Relaxed structures: Ni3Ga7 with Zn on 1 of 6 Ni sites and Sn on 6 of 14 Ga sites

The cell and atoms relaxed within their starting symmetry. The learned potential PET-MAD chose the sites of any additives.

The crystal (Ga8Ni5Sn6Zn), relaxed in r2SCAN:
{"group": "I4mm", "cell": {"a": 8.767, "c": 9.103}, "sites": [["Ga", "8c", 0.1553, 0.1553, 0.855], ["Ga", "8d", 0, 0.2563, 0.4808], ["Ni", "2a", 0, 0, 0.3595], ["Ni", "8d", 0, 0.3464, 0.996], ["Sn", "4b", 0, 0.5, 0.2457], ["Sn", "8c", 0.1776, 0.1776, 0.1692], ["Zn", "2a", 0, 0, 0.6453]]}
